Relaxed structures from a DFT study of Si at the Σ9 (221)[1-10] symmetric tilt grain boundary in fcc Cu

They can include metastable forms and reference structures, such as a clean host or a free molecule. Learned potentials proposed many of the starting structures, and made any amorphous part.

A periodic cell (Cu159Si), relaxed in r2SCAN with the first 24 atoms held:
160
Lattice="5.0567 7.5851 0 -5.0567 7.5851 0 0 0 24.3459" pbc="T T T"
Cu 0 0.867 0.545
Cu -2.528 8.452 0.545
Cu 0 8.452 0.545
Cu 2.528 8.452 0.545
Cu -1.264 2.915 1.049
Cu 1.264 2.915 1.049
Cu -1.264 10.5 1.049
Cu 1.264 10.5 1.049
Cu -2.529 5.087 1.557
Cu 0 5.087 1.557
Cu 2.529 5.087 1.557
Cu 0 12.672 1.557
Cu -3.793 8.88 22.789
Cu -1.264 8.88 22.789
Cu 1.264 8.88 22.789
Cu 3.793 8.88 22.789
Cu -2.529 6.708 23.297
Cu 0 6.707 23.297
Cu 2.529 6.708 23.297
Cu 0 14.293 23.297
Cu -1.264 4.66 23.801
Cu 1.264 4.66 23.801
Cu -1.264 12.245 23.801
Cu 1.264 12.245 23.801
Cu -3.789 7.142 2.218
Cu -1.261 7.143 2.221
Cu 1.267 7.142 2.218
Cu 3.796 7.141 2.218
Cu 0.008 1.674 2.86
Cu -2.52 9.26 2.861
Cu 0.008 9.259 2.86
Cu 2.537 9.259 2.859
Cu -1.256 3.81 3.384
Cu 1.272 3.811 3.386
Cu -1.256 11.395 3.387
Cu 1.272 11.395 3.386
Cu -2.52 5.901 3.99
Cu 0.009 5.902 3.99
Cu 2.537 5.902 3.991
Cu 0.01 13.487 3.991
Cu -3.779 7.993 4.622
Cu -1.252 7.994 4.628
Cu 1.276 7.993 4.622
Cu 3.805 7.993 4.622
Cu 0.014 2.537 5.191
Cu -2.514 10.123 5.194
Cu 0.014 10.122 5.193
Cu 2.542 10.122 5.19
Cu -1.249 4.646 5.771
Cu 1.28 4.645 5.777
Cu -1.249 12.231 5.778
Cu 1.279 12.23 5.777
Cu -2.512 6.73 6.403
Cu 0.02 6.731 6.402
Cu 2.546 6.732 6.402
Cu 0.019 14.316 6.403
Cu -3.772 8.841 6.982
Cu -1.244 8.845 6.991
Cu 1.283 8.841 6.98
Cu 3.813 8.842 6.983
Cu 0.019 3.387 7.551
Cu -2.508 10.972 7.562
Cu 0.02 10.971 7.561
Cu 2.55 10.972 7.551
Cu -1.241 5.476 8.18
Cu 1.294 5.472 8.193
Cu -1.24 13.059 8.19
Cu 1.281 13.056 8.194
Cu -5.03 7.568 8.789
Cu -2.503 7.569 8.789
Cu 0.025 7.568 8.788
Cu 2.554 7.568 8.788
Cu -1.237 2.12 9.315
Cu 1.279 2.117 9.307
Cu -1.237 9.704 9.328
Cu 1.305 9.7 9.306
Cu -2.5 4.24 9.954
Cu 0.031 4.241 9.953
Cu 2.574 4.241 9.998
Cu 0.015 11.825 10
Cu -3.756 6.3 10.614
Cu -1.234 6.293 10.61
Cu 1.288 6.302 10.613
Cu 3.823 6.316 10.612
Cu 0.036 0.879 11.13
Cu -2.491 8.465 11.149
Cu 0.035 8.465 11.148
Cu 2.567 8.463 11.131
Cu -1.229 2.928 11.626
Cu 1.293 2.927 11.627
Si -1.231 10.451 11.621
Cu 1.305 10.511 11.627
Cu -2.506 6.697 12.72
Cu 0.017 6.697 12.72
Cu 2.544 6.712 12.716
Cu 0.021 14.299 12.716
Cu -1.244 12.222 13.132
Cu -1.245 4.654 13.234
Cu 1.272 4.664 13.233
Cu 1.296 12.248 13.23
Cu 0.023 2.479 13.731
Cu -2.498 10.061 13.704
Cu 0.02 10.06 13.701
Cu 2.557 10.063 13.73
Cu -3.77 8.016 14.389
Cu -1.244 8 14.405
Cu 1.283 8.014 14.391
Cu 3.813 8.01 14.395
Cu -2.512 5.897 15.041
Cu 0.019 5.896 15.042
Cu 2.554 5.887 15.019
Cu 0.011 13.472 15.018
Cu -1.246 11.348 15.538
Cu -1.246 3.76 15.566
Cu 1.284 3.756 15.554
Cu 1.281 11.341 15.552
Cu 0.015 1.669 16.161
Cu -2.51 9.259 16.153
Cu 0.015 9.259 16.153
Cu 2.546 9.254 16.161
Cu -3.783 7.164 16.789
Cu -1.251 7.165 16.801
Cu 1.282 7.164 16.791
Cu 3.807 7.162 16.791
Cu -2.516 5.037 17.367
Cu 0.016 5.037 17.368
Cu 2.543 5.035 17.357
Cu 0.013 12.62 17.356
Cu -1.252 2.928 17.947
Cu 1.277 2.929 17.944
Cu -1.251 10.517 17.94
Cu 1.277 10.514 17.943
Cu 0.01 0.844 18.571
Cu -2.52 8.43 18.568
Cu 0.012 8.43 18.568
Cu 2.539 8.428 18.572
Cu -3.784 6.322 19.153
Cu -1.254 6.321 19.157
Cu 1.276 6.322 19.154
Cu 3.803 6.32 19.151
Cu -2.52 4.193 19.725
Cu 0.009 4.193 19.725
Cu 2.537 4.195 19.721
Cu 0.009 11.779 19.721
Cu -1.258 2.103 20.357
Cu 1.27 2.104 20.356
Cu -1.259 9.689 20.353
Cu 1.27 9.689 20.357
Cu 0.006 0.013 20.96
Cu -2.523 7.599 20.959
Cu 0.006 7.599 20.959
Cu 2.535 7.598 20.961
Cu -1.259 5.463 21.486
Cu 1.269 5.464 21.485
Cu -1.26 13.048 21.484
Cu 1.269 13.049 21.485
Cu 0.002 3.347 22.13
Cu -2.527 10.933 22.126
Cu 0.001 10.933 22.126
Cu 2.53 10.932 22.129

A periodic cell (Cu159Si), relaxed in r2SCAN with the first 24 atoms held:
160
Lattice="5.0567 7.5851 0 -5.0567 7.5851 0 0 0 24.3459" pbc="T T T"
Cu 0 0.867 0.545
Cu -2.528 8.452 0.545
Cu 0 8.452 0.545
Cu 2.528 8.452 0.545
Cu -1.264 2.915 1.049
Cu 1.264 2.915 1.049
Cu -1.264 10.5 1.049
Cu 1.264 10.5 1.049
Cu -2.529 5.087 1.557
Cu 0 5.087 1.557
Cu 2.529 5.087 1.557
Cu 0 12.672 1.557
Cu -3.793 8.88 22.789
Cu -1.264 8.88 22.789
Cu 1.264 8.88 22.789
Cu 3.793 8.88 22.789
Cu -2.529 6.708 23.297
Cu 0 6.707 23.297
Cu 2.529 6.708 23.297
Cu 0 14.293 23.297
Cu -1.264 4.66 23.801
Cu 1.264 4.66 23.801
Cu -1.264 12.245 23.801
Cu 1.264 12.245 23.801
Cu -3.789 7.14 2.216
Cu -1.261 7.14 2.216
Cu 1.267 7.141 2.215
Cu 3.796 7.141 2.216
Cu 0.008 1.671 2.859
Cu -2.521 9.256 2.859
Cu 0.006 9.256 2.858
Cu 2.536 9.258 2.86
Cu -1.256 3.807 3.384
Cu 1.274 3.808 3.384
Cu -1.257 11.392 3.383
Cu 1.272 11.392 3.384
Cu -2.52 5.899 3.986
Cu 0.009 5.899 3.987
Cu 2.538 5.901 3.985
Cu 0.009 13.484 3.987
Cu -3.78 7.987 4.621
Cu -1.252 7.987 4.62
Cu 1.277 7.989 4.619
Cu 3.806 7.989 4.62
Cu 0.017 2.53 5.187
Cu -2.514 10.115 5.193
Cu 0.012 10.115 5.186
Cu 2.543 10.118 5.193
Cu -1.25 4.643 5.771
Cu 1.279 4.642 5.77
Cu -1.248 12.225 5.77
Cu 1.281 12.228 5.771
Cu -2.51 6.727 6.398
Cu 0.019 6.728 6.401
Cu 2.547 6.726 6.397
Cu 0.018 14.312 6.401
Cu -3.772 8.833 6.983
Cu -1.245 8.834 6.982
Cu 1.285 8.832 6.981
Cu 3.813 8.832 6.982
Cu 0.008 3.373 7.536
Cu 0.034 10.956 7.535
Cu -2.508 10.968 7.556
Cu 2.55 10.965 7.554
Cu -1.242 5.475 8.181
Cu 1.289 5.473 8.18
Cu -1.24 13.056 8.181
Cu 1.29 13.059 8.181
Cu -5.031 7.56 8.798
Cu -2.503 7.565 8.795
Cu 0.025 7.563 8.797
Cu 2.554 7.574 8.789
Cu -1.236 2.11 9.314
Cu 1.292 2.11 9.313
Cu -1.24 9.695 9.313
Cu 1.291 9.693 9.314
Cu 0.031 4.229 9.941
Si 2.559 4.225 9.914
Cu 0.03 11.813 9.942
Cu -2.498 4.23 9.952
Cu 1.307 6.247 10.629
Cu 3.812 6.246 10.628
Cu -3.763 6.283 10.618
Cu -1.233 6.285 10.619
Cu 0.039 0.873 11.134
Cu 2.567 8.444 11.128
Cu 0.036 8.456 11.134
Cu -2.491 8.455 11.151
Cu -1.231 2.916 11.623
Cu 1.312 2.961 11.611
Cu -1.242 10.546 11.612
Cu 1.301 10.5 11.623
Cu -2.509 6.699 12.723
Cu 0.022 6.71 12.723
Cu 2.549 6.722 12.739
Cu 0.017 14.294 12.721
Cu -1.241 4.658 13.221
Cu 1.28 12.243 13.22
Cu 1.284 4.666 13.259
Cu -1.244 12.25 13.26
Cu 0.031 2.485 13.716
Cu -2.504 10.072 13.728
Cu 0.018 10.069 13.716
Cu 2.554 10.072 13.727
Cu -3.77 8.019 14.39
Cu -1.246 8.019 14.392
Cu 1.281 8.025 14.4
Cu 3.818 8.025 14.398
Cu -2.511 5.898 15.034
Cu 0.015 5.906 15.042
Cu 0.021 13.491 15.042
Cu 2.547 5.91 15.051
Cu -1.245 3.765 15.556
Cu 1.283 3.764 15.568
Cu -1.247 11.349 15.569
Cu 1.28 11.349 15.556
Cu 0.02 1.677 16.163
Cu -2.511 9.259 16.166
Cu 0.015 9.261 16.163
Cu 2.546 9.261 16.165
Cu -3.778 7.17 16.797
Cu -1.252 7.169 16.797
Cu 1.277 7.173 16.803
Cu 3.808 7.173 16.803
Cu -2.515 5.041 17.366
Cu 0.013 5.042 17.368
Cu 2.542 5.042 17.372
Cu 0.014 12.627 17.369
Cu -1.251 2.934 17.947
Cu 1.277 10.519 17.947
Cu 1.277 2.935 17.951
Cu -1.252 10.519 17.951
Cu 0.011 0.85 18.575
Cu -2.518 8.432 18.576
Cu 0.009 8.434 18.575
Cu 2.539 8.435 18.577
Cu -3.783 6.325 19.157
Cu -1.254 6.325 19.157
Cu 1.274 6.326 19.159
Cu 3.802 6.325 19.159
Cu -2.519 4.197 19.726
Cu 0.009 4.198 19.727
Cu 2.537 4.198 19.729
Cu 0.009 11.782 19.727
Cu -1.258 2.107 20.358
Cu 1.27 2.107 20.359
Cu -1.258 9.691 20.359
Cu 1.27 9.692 20.359
Cu 0.006 0.016 20.962
Cu -2.523 7.6 20.962
Cu 0.005 7.601 20.962
Cu 2.534 7.602 20.963
Cu -1.26 5.466 21.487
Cu 1.269 5.466 21.487
Cu -1.259 13.05 21.488
Cu 1.269 13.05 21.487
Cu 0.002 3.348 22.13
Cu -2.527 10.933 22.13
Cu 0.002 10.934 22.13
Cu 2.531 10.933 22.131

A periodic cell (Cu159Si), relaxed in r2SCAN with the first 24 atoms held:
160
Lattice="5.0567 7.5851 0 -5.0567 7.5851 0 0 0 24.3459" pbc="T T T"
Cu 0 0.867 0.545
Cu -2.528 8.452 0.545
Cu 0 8.452 0.545
Cu 2.528 8.452 0.545
Cu -1.264 2.915 1.049
Cu 1.264 2.915 1.049
Cu -1.264 10.5 1.049
Cu 1.264 10.5 1.049
Cu -2.529 5.087 1.557
Cu 0 5.087 1.557
Cu 2.529 5.087 1.557
Cu 0 12.672 1.557
Cu -3.793 8.88 22.789
Cu -1.264 8.88 22.789
Cu 1.264 8.88 22.789
Cu 3.793 8.88 22.789
Cu -2.529 6.708 23.297
Cu 0 6.707 23.297
Cu 2.529 6.708 23.297
Cu 0 14.293 23.297
Cu -1.264 4.66 23.801
Cu 1.264 4.66 23.801
Cu -1.264 12.245 23.801
Cu 1.264 12.245 23.801
Cu -3.79 7.142 2.217
Cu -1.261 7.142 2.216
Cu 1.267 7.143 2.217
Cu 3.796 7.143 2.217
Cu 0.007 1.677 2.86
Cu -2.522 9.262 2.859
Cu 0.006 9.262 2.859
Cu 2.534 9.262 2.86
Cu -1.257 3.814 3.386
Cu 1.272 3.813 3.385
Cu -1.257 11.398 3.39
Cu 1.27 11.398 3.384
Cu -2.521 5.906 3.988
Cu 0.009 5.906 3.989
Cu 2.538 5.906 3.99
Cu 0.008 13.49 3.989
Cu -3.781 7.999 4.622
Cu -1.253 8.001 4.619
Cu 1.276 7.999 4.622
Cu 3.804 7.999 4.62
Cu 0.014 2.543 5.192
Cu -2.516 10.128 5.194
Cu 0.014 10.129 5.193
Cu 2.541 10.128 5.191
Cu -1.25 4.652 5.776
Cu 1.279 4.651 5.773
Cu -1.249 12.239 5.785
Cu 1.279 12.235 5.772
Cu -2.509 6.743 6.397
Cu 0.015 6.743 6.398
Cu 2.543 6.741 6.402
Cu 0.018 14.325 6.401
Cu 3.812 8.85 6.979
Cu -3.774 8.852 6.985
Cu -1.246 8.855 6.98
Cu 1.283 8.852 6.984
Cu 0.019 3.389 7.556
Cu -2.508 10.984 7.563
Cu 0.017 10.983 7.561
Cu 2.548 10.973 7.554
Cu -1.243 5.482 8.185
Cu 1.273 5.48 8.174
Cu -1.242 13.081 8.199
Cu 1.299 13.064 8.172
Cu -5.033 7.589 8.792
Cu -2.502 7.583 8.78
Cu 0.021 7.584 8.78
Cu 2.553 7.59 8.792
Cu -1.239 2.136 9.318
Cu 1.299 2.136 9.321
Cu -1.24 9.719 9.32
Cu 1.278 9.723 9.321
Cu -2.506 4.242 9.96
Cu 0.034 4.243 9.96
Cu 2.572 4.272 9.995
Cu 0.011 11.857 9.994
Cu -3.768 6.307 10.594
Cu -1.235 6.295 10.601
Cu 1.298 6.308 10.595
Si 3.821 6.337 10.59
Cu 0.034 0.881 11.149
Cu -2.496 8.45 11.13
Cu 0.034 8.451 11.129
Cu 2.563 8.466 11.148
Cu -1.232 2.935 11.629
Cu 1.298 2.918 11.631
Cu -1.232 10.475 11.644
Cu 1.294 10.503 11.632
Cu 2.565 6.646 12.683
Cu -2.507 6.68 12.707
Cu 0.023 6.682 12.708
Cu 0.009 14.229 12.681
Cu -1.24 4.647 13.246
Cu 1.276 4.634 13.248
Cu -1.24 12.19 13.267
Cu 1.299 12.217 13.251
Cu 0.023 2.46 13.724
Cu -2.508 10.047 13.738
Cu 0.032 10.046 13.74
Cu 2.559 10.044 13.725
Cu -3.778 7.988 14.366
Cu -1.242 7.994 14.386
Cu 1.295 7.987 14.37
Cu 3.815 7.987 14.374
Cu -2.509 5.89 15.038
Cu 0.02 5.89 15.038
Cu 2.549 5.885 15.031
Cu 0.02 13.47 15.03
Cu -1.245 3.746 15.561
Cu 1.281 3.745 15.566
Cu -1.245 11.327 15.578
Cu 1.286 11.33 15.568
Cu 0.017 1.651 16.154
Cu -2.514 9.234 16.159
Cu 0.022 9.234 16.16
Cu 2.548 9.236 16.155
Cu -3.779 7.153 16.792
Cu -1.249 7.153 16.797
Cu 1.282 7.153 16.794
Cu 3.808 7.153 16.794
Cu -2.514 5.027 17.367
Cu 0.015 5.028 17.366
Cu 2.542 5.028 17.366
Cu 0.015 12.613 17.366
Cu -1.251 2.918 17.944
Cu 1.276 2.918 17.946
Cu -1.251 10.501 17.948
Cu 1.279 10.502 17.947
Cu 0.011 0.835 18.572
Cu -2.518 8.418 18.573
Cu 0.012 8.418 18.573
Cu 2.54 8.42 18.572
Cu -3.782 6.314 19.155
Cu -1.254 6.313 19.157
Cu 1.275 6.314 19.156
Cu 3.803 6.314 19.155
Cu -2.519 4.187 19.725
Cu 0.009 4.187 19.725
Cu 2.538 4.188 19.724
Cu 0.01 11.772 19.724
Cu -1.258 2.098 20.356
Cu 1.271 2.099 20.357
Cu -1.258 9.683 20.357
Cu 1.27 9.683 20.358
Cu 0.006 0.009 20.961
Cu -2.523 7.594 20.963
Cu 0.006 7.594 20.962
Cu 2.534 7.595 20.961
Cu -1.26 5.46 21.487
Cu 1.269 5.461 21.486
Cu -1.259 13.046 21.486
Cu 1.269 13.045 21.486
Cu 0.002 3.346 22.128
Cu -2.526 10.931 22.128
Cu 0.002 10.931 22.128
Cu 2.531 10.93 22.128

A periodic cell (Cu159Si), relaxed in r2SCAN with the first 24 atoms held:
160
Lattice="5.0567 7.5851 0 -5.0567 7.5851 0 0 0 24.3459" pbc="T T T"
Cu 0 0.867 0.545
Cu -2.528 8.452 0.545
Cu 0 8.452 0.545
Cu 2.528 8.452 0.545
Cu -1.264 2.915 1.049
Cu 1.264 2.915 1.049
Cu -1.264 10.5 1.049
Cu 1.264 10.5 1.049
Cu -2.529 5.087 1.557
Cu 0 5.087 1.557
Cu 2.529 5.087 1.557
Cu 0 12.672 1.557
Cu -3.793 8.88 22.789
Cu -1.264 8.88 22.789
Cu 1.264 8.88 22.789
Cu 3.793 8.88 22.789
Cu -2.529 6.708 23.297
Cu 0 6.707 23.297
Cu 2.529 6.708 23.297
Cu 0 14.293 23.297
Cu -1.264 4.66 23.801
Cu 1.264 4.66 23.801
Cu -1.264 12.245 23.801
Cu 1.264 12.245 23.801
Cu -3.789 7.138 2.215
Cu -1.261 7.138 2.215
Cu 1.268 7.137 2.216
Cu 3.796 7.137 2.216
Cu 0.006 1.667 2.858
Cu -2.521 9.254 2.857
Cu 0.008 9.252 2.858
Cu 2.536 9.251 2.858
Cu -1.258 3.801 3.383
Cu 1.271 3.803 3.384
Cu -1.256 11.387 3.384
Cu 1.272 11.385 3.383
Cu -2.52 5.888 3.984
Cu 0.007 5.89 3.986
Cu 2.537 5.891 3.989
Cu 0.01 13.475 3.987
Cu -3.78 7.981 4.616
Cu -1.253 7.979 4.615
Cu 1.276 7.978 4.62
Cu 3.805 7.978 4.62
Cu 0.013 2.523 5.188
Cu -2.515 10.111 5.187
Cu 0.014 10.108 5.188
Cu 2.542 10.105 5.189
Cu -1.249 4.624 5.771
Cu 1.278 4.629 5.773
Cu -1.248 12.214 5.774
Cu 1.279 12.209 5.771
Cu -2.51 6.705 6.388
Cu 0.016 6.708 6.394
Cu 2.546 6.711 6.404
Cu 0.02 14.294 6.395
Cu -3.776 8.822 6.967
Cu -1.243 8.821 6.967
Cu 1.284 8.823 6.977
Cu 3.811 8.823 6.977
Cu 2.548 10.946 7.55
Cu 0.021 3.363 7.554
Cu -2.508 10.948 7.552
Cu 0.019 10.948 7.554
Cu -1.241 5.442 8.186
Cu 1.289 5.443 8.191
Cu -1.243 13.028 8.192
Cu 1.286 13.028 8.186
Cu -2.504 7.535 8.754
Cu 0.04 7.531 8.765
Cu 2.553 7.543 8.786
Cu 0.009 15.118 8.765
Cu -1.241 2.099 9.312
Cu 1.284 2.09 9.299
Cu -1.229 9.672 9.298
Cu 1.294 9.683 9.312
Cu -2.499 4.208 9.969
Cu 0.034 4.207 9.98
Cu 2.558 4.216 9.977
Cu 0.024 11.79 9.98
Cu -3.765 6.264 10.618
Cu -1.232 6.264 10.617
Cu 1.296 6.262 10.622
Cu 3.822 6.262 10.622
Si -2.494 8.429 10.998
Cu 0.042 0.838 11.101
Cu 0.031 8.421 11.103
Cu 2.565 8.439 11.117
Cu -1.223 2.891 11.642
Cu -1.252 10.416 11.648
Cu 1.289 10.474 11.641
Cu 1.318 2.832 11.65
Cu 0.038 6.717 12.734
Cu 2.547 6.714 12.722
Cu -2.507 6.822 12.687
Cu -0.001 14.305 12.732
Cu -1.258 4.697 13.185
Cu 1.284 4.651 13.185
Cu -1.245 12.236 13.182
Cu 1.296 12.284 13.181
Cu 2.553 10.106 13.744
Cu 0.013 2.525 13.76
Cu -2.503 10.096 13.785
Cu 0.036 10.108 13.758
Cu -3.786 8.04 14.418
Cu -1.231 8.038 14.42
Cu 1.289 8.04 14.394
Cu 3.807 8.041 14.394
Cu -2.511 5.932 15.002
Cu 0.022 5.908 15.029
Cu 2.545 5.908 15.022
Cu 0.012 13.495 15.026
Cu -1.252 3.798 15.557
Cu 1.279 3.787 15.565
Cu -1.243 11.373 15.563
Cu 1.287 11.384 15.555
Cu 0.011 1.696 16.174
Cu -2.513 9.277 16.182
Cu 0.021 9.282 16.174
Cu 2.544 9.283 16.165
Cu -3.781 7.179 16.798
Cu -1.25 7.179 16.798
Cu 1.278 7.184 16.791
Cu 3.804 7.183 16.791
Cu -2.515 5.063 17.358
Cu 0.014 5.056 17.366
Cu 2.542 5.057 17.363
Cu 0.013 12.643 17.365
Cu -1.254 2.951 17.948
Cu 1.278 10.537 17.947
Cu 1.275 2.949 17.954
Cu -1.252 10.534 17.953
Cu 0.009 0.859 18.574
Cu -2.519 8.442 18.577
Cu 0.01 8.443 18.575
Cu 2.538 8.445 18.571
Cu -3.784 6.334 19.158
Cu -1.254 6.334 19.158
Cu 1.275 6.335 19.154
Cu 3.802 6.336 19.154
Cu -2.52 4.208 19.724
Cu 0.007 4.207 19.727
Cu 2.537 4.207 19.727
Cu 0.009 11.793 19.726
Cu -1.259 2.114 20.356
Cu 1.269 2.114 20.359
Cu -1.259 9.699 20.36
Cu 1.27 9.7 20.356
Cu 0.005 0.022 20.962
Cu -2.523 7.606 20.962
Cu 0.006 7.606 20.962
Cu 2.534 7.607 20.961
Cu -1.26 5.469 21.488
Cu 1.268 5.47 21.487
Cu -1.26 13.056 21.486
Cu 1.268 13.055 21.488
Cu 0.001 3.351 22.129
Cu -2.527 10.937 22.13
Cu 0.002 10.936 22.13
Cu 2.53 10.936 22.128

A periodic cell (Cu159Si), relaxed in r2SCAN with the first 24 atoms held:
160
Lattice="5.0567 7.5851 0 -5.0567 7.5851 0 0 0 24.3459" pbc="T T T"
Cu 0 0.867 0.545
Cu -2.528 8.452 0.545
Cu 0 8.452 0.545
Cu 2.528 8.452 0.545
Cu -1.264 2.915 1.049
Cu 1.264 2.915 1.049
Cu -1.264 10.5 1.049
Cu 1.264 10.5 1.049
Cu -2.529 5.087 1.557
Cu 0 5.087 1.557
Cu 2.529 5.087 1.557
Cu 0 12.672 1.557
Cu -3.793 8.88 22.789
Cu -1.264 8.88 22.789
Cu 1.264 8.88 22.789
Cu 3.793 8.88 22.789
Cu -2.529 6.708 23.297
Cu 0 6.707 23.297
Cu 2.529 6.708 23.297
Cu 0 14.293 23.297
Cu -1.264 4.66 23.801
Cu 1.264 4.66 23.801
Cu -1.264 12.245 23.801
Cu 1.264 12.245 23.801
Cu -3.788 7.139 2.216
Cu -1.26 7.142 2.224
Cu 1.267 7.139 2.215
Cu 3.796 7.14 2.217
Cu 0.008 1.672 2.859
Cu -2.519 9.258 2.86
Cu 0.007 9.257 2.859
Cu 2.536 9.257 2.859
Cu -1.256 3.808 3.383
Cu 1.272 3.807 3.386
Cu -1.256 11.392 3.385
Cu 1.272 11.391 3.387
Cu -2.519 5.896 3.991
Cu 0.01 5.897 3.99
Cu 2.538 5.897 3.989
Cu 0.01 13.483 3.989
Cu -3.779 7.988 4.616
Cu -1.251 7.993 4.633
Cu 1.277 7.987 4.616
Cu 3.806 7.988 4.622
Cu 0.013 2.533 5.19
Cu -2.514 10.116 5.195
Cu 0.014 10.114 5.195
Cu 2.545 10.118 5.19
Cu -1.248 4.638 5.773
Cu 1.283 4.637 5.778
Cu -1.247 12.222 5.775
Cu 1.278 12.222 5.779
Cu -2.508 6.728 6.4
Cu 0.019 6.728 6.399
Cu 2.547 6.724 6.397
Cu 0.02 14.309 6.398
Cu -3.788 8.829 6.97
Cu -1.243 8.841 7.008
Cu 1.301 8.828 6.97
Cu 3.814 8.833 6.984
Cu 0.022 3.379 7.552
Cu -2.502 10.958 7.564
Cu 0.018 10.957 7.565
Cu 2.55 10.963 7.553
Cu -1.24 5.472 8.181
Cu 1.285 5.474 8.184
Cu -1.239 13.071 8.181
Cu 1.292 13.058 8.185
Cu -5.03 7.559 8.793
Cu -2.499 7.564 8.794
Cu 0.02 7.564 8.794
Cu 2.553 7.557 8.794
Cu -1.236 2.106 9.314
Cu 1.299 2.108 9.314
Si -1.236 9.694 9.329
Cu 1.287 9.69 9.316
Cu -2.498 4.222 9.948
Cu 0.031 4.223 9.947
Cu 2.561 4.224 9.953
Cu 0.031 11.809 9.954
Cu -3.763 6.273 10.62
Cu -1.233 6.253 10.633
Cu 1.297 6.272 10.621
Cu 3.824 6.274 10.625
Cu 0.039 0.865 11.123
Cu 0.039 8.449 11.124
Cu 2.569 8.45 11.126
Cu -2.49 8.451 11.12
Cu -1.228 2.916 11.628
Cu 1.283 2.922 11.639
Cu -1.227 10.493 11.619
Cu 1.317 10.505 11.637
Cu -2.509 6.715 12.72
Cu 0.021 6.713 12.722
Cu 2.549 6.713 12.722
Cu 0.02 14.299 12.721
Cu -1.245 4.665 13.222
Cu 1.286 4.667 13.226
Cu -1.244 12.246 13.21
Cu 1.281 12.252 13.222
Cu 0.023 2.496 13.739
Cu -2.502 10.081 13.729
Cu 0.026 10.079 13.728
Cu 2.557 10.08 13.739
Cu -3.772 8.026 14.392
Cu -1.243 8.027 14.387
Cu 1.286 8.024 14.393
Cu 3.813 8.024 14.392
Cu -2.511 5.907 15.034
Cu 0.018 5.906 15.035
Cu 2.548 5.905 15.034
Cu 0.017 13.492 15.033
Cu -1.246 3.774 15.562
Cu 1.283 3.772 15.561
Cu -1.246 11.357 15.555
Cu 1.283 11.357 15.559
Cu 0.017 1.679 16.165
Cu -2.511 9.266 16.163
Cu 0.017 9.265 16.163
Cu 2.546 9.264 16.165
Cu -3.779 7.174 16.795
Cu -1.251 7.174 16.793
Cu 1.279 7.173 16.795
Cu 3.807 7.174 16.796
Cu -2.515 5.047 17.367
Cu 0.014 5.047 17.368
Cu 2.542 5.045 17.365
Cu 0.013 12.631 17.364
Cu -1.251 2.938 17.948
Cu 1.277 2.938 17.947
Cu -1.251 10.523 17.946
Cu 1.277 10.522 17.947
Cu 0.011 0.851 18.574
Cu -2.518 8.436 18.573
Cu 0.01 8.435 18.573
Cu 2.539 8.435 18.574
Cu -3.784 6.328 19.156
Cu -1.255 6.329 19.155
Cu 1.275 6.328 19.156
Cu 3.803 6.328 19.155
Cu -2.52 4.2 19.726
Cu 0.009 4.2 19.726
Cu 2.537 4.2 19.725
Cu 0.009 11.785 19.724
Cu -1.258 2.109 20.357
Cu 1.27 2.109 20.357
Cu -1.258 9.694 20.356
Cu 1.27 9.693 20.357
Cu 0.005 0.017 20.961
Cu -2.523 7.603 20.961
Cu 0.006 7.602 20.961
Cu 2.534 7.603 20.962
Cu -1.26 5.466 21.486
Cu 1.269 5.466 21.487
Cu -1.259 13.051 21.486
Cu 1.269 13.052 21.486
Cu 0.002 3.349 22.129
Cu -2.526 10.934 22.129
Cu 0.002 10.934 22.129
Cu 2.53 10.934 22.129
